Relaxed point defects in ZnS2 (Pnnm)

Each is one defect in a periodic cell, named by the atoms that it adds and removes. Nearby atoms may have rearranged, and its site needn't be the most stable one. Unless it was free, the lattice is the bulk crystal's, which may come from another functional.

One interstitial H atom (HS32Zn16, charge +1), loosely relaxed in r2SCAN:
49
Lattice="-9.6593 0 0 -4.8296 -5.9252 7.5387 -4.8296 5.9252 7.5387" pbc="T T T"
S -8.095 -0.583 1.878
S -3.275 -0.635 1.893
S -6.424 0.64 1.865
S -1.607 0.59 1.91
S -10.422 -2.332 3.677
S -8.824 2.361 3.699
S -5.676 -2.359 3.801
Zn -9.632 0.04 3.783
Zn -4.852 -0.027 3.76
S -3.975 2.324 3.803
Zn -11.717 -2.823 5.546
Zn -7.316 -2.972 5.647
S -12.878 -0.656 5.65
S -6.411 0.598 5.646
S -8.092 -0.61 5.651
S -11.224 0.594 5.677
Zn -7.293 2.925 5.658
Zn -12.071 2.959 5.673
H -4.176 -3.731 6.038
S -13.831 -3.613 7.39
S -8.834 -3.59 7.546
Zn -14.477 0.012 7.527
S -13.652 2.338 7.535
S -8.847 2.355 7.529
Zn -9.665 5.918 7.529
S -10.503 -2.363 7.587
S -5.747 -2.307 7.581
Zn -9.661 0.013 7.561
S -5.7 3.511 7.552
S -10.521 3.576 7.557
Zn -4.942 5.782 7.583
S -12.893 -0.654 9.408
S -8.085 -0.613 9.428
S -11.236 0.593 9.441
S -6.411 0.605 9.426
Zn -7.282 2.928 9.41
Zn -12.066 2.967 9.428
Zn -7.286 -2.979 9.472
Zn -11.86 -2.888 9.589
S -15.339 -2.36 11.323
Zn -14.511 -0.028 11.297
Zn -9.651 0.024 11.315
S -13.623 2.322 11.275
S -8.823 2.352 11.344
S -10.447 -2.343 11.408
S -17.758 -0.572 13.205
S -12.951 -0.637 13.178
S -11.281 0.578 13.222
S -16.08 0.652 13.2

One interstitial H atom (HS32Zn16, charge -1), loosely relaxed in r2SCAN:
49
Lattice="-9.6593 0 0 -4.8296 -5.9252 7.5387 -4.8296 5.9252 7.5387" pbc="T T T"
Zn -4.832 0.019 0.029
S -3.261 -0.615 1.929
S -6.427 0.594 1.913
S -1.586 0.588 1.915
S -8.105 -0.621 1.951
S -5.756 -2.446 3.681
S -8.761 2.426 3.736
S -10.536 -2.348 3.817
Zn -4.833 0.025 3.769
S -3.968 2.342 3.798
Zn -9.728 0.124 3.891
Zn -12.055 -2.974 5.688
Zn -7.226 -2.986 5.657
H -4.693 -1.727 5.69
S -3.638 -0.929 5.678
S -8.064 -0.646 5.66
S -6.435 0.626 5.666
S -11.099 0.763 5.66
Zn -11.832 2.938 5.652
Zn -7.253 2.975 5.675
Zn -9.729 0.133 7.421
S -8.876 -3.583 7.537
S -13.621 2.351 7.498
S -13.723 -3.645 7.619
S -10.537 -2.346 7.552
Zn -14.479 0.053 7.577
S -8.759 2.426 7.592
S -10.438 3.632 7.594
S -5.644 3.566 7.576
Zn -14.48 5.883 7.567
S -5.759 -2.455 7.658
Zn -12.081 -2.962 9.408
S -12.921 -0.608 9.407
S -8.105 -0.615 9.37
S -11.246 0.597 9.406
S -6.426 0.598 9.428
Zn -12.126 2.916 9.392
Zn -7.307 -3.021 9.458
Zn -7.251 2.963 9.479
S -10.474 -2.363 11.32
S -15.265 -2.292 11.274
Zn -14.481 0.021 11.32
Zn -9.639 -0.044 11.28
S -13.701 2.339 11.309
S -8.891 2.285 11.259
S -17.717 -0.658 13.199
S -12.909 -0.597 13.211
S -16.091 0.618 13.207
S -11.224 0.596 13.197

One interstitial H atom (HS32Zn16, atomic moments summing to 0.7 μB), loosely relaxed in r2SCAN:
49
Lattice="-9.6593 0 0 -4.8296 -5.9252 7.5387 -4.8296 5.9252 7.5387" pbc="T T T"
S -3.286 -0.633 1.849
S -6.431 0.641 1.833
S -8.098 -0.581 1.883
S -1.599 0.57 1.874
S -10.382 -2.281 3.617
Zn -4.846 -0.056 3.719
S -8.85 2.365 3.696
S -5.658 -2.366 3.787
Zn -9.636 0.066 3.787
S -4.02 2.276 3.789
Zn -11.551 -2.793 5.558
S -12.843 -0.693 5.644
S -6.398 0.58 5.632
Zn -7.273 2.921 5.65
Zn -7.319 -2.965 5.656
S -8.091 -0.604 5.67
S -11.239 0.616 5.678
Zn -12.187 2.987 5.692
H -4.066 -3.694 6.033
S -13.798 -3.637 7.396
Zn -14.457 -0.034 7.533
S -8.876 2.367 7.53
S -10.549 3.59 7.535
Zn -4.919 5.708 7.514
S -8.781 -3.541 7.606
S -10.441 -2.305 7.629
S -5.712 -2.32 7.57
Zn -9.671 0.055 7.59
S -13.697 2.286 7.576
S -5.752 3.445 7.581
S -12.899 -0.652 9.437
S -6.418 0.596 9.424
Zn -7.321 2.91 9.434
Zn -12.038 2.985 9.417
Zn -7.267 -2.983 9.509
Zn -11.902 -2.91 9.533
S -8.089 -0.62 9.458
S -11.232 0.585 9.476
S -13.581 2.382 11.236
S -15.362 -2.349 11.34
S -10.5 -2.404 11.363
Zn -9.617 -0.041 11.398
Zn -14.58 0.052 11.355
S -8.815 2.332 11.378
S -17.947 -0.757 13.242
S -12.956 -0.651 13.168
S -11.315 0.597 13.222
S -15.93 0.849 13.17
Zn -14.561 0.07 14.971
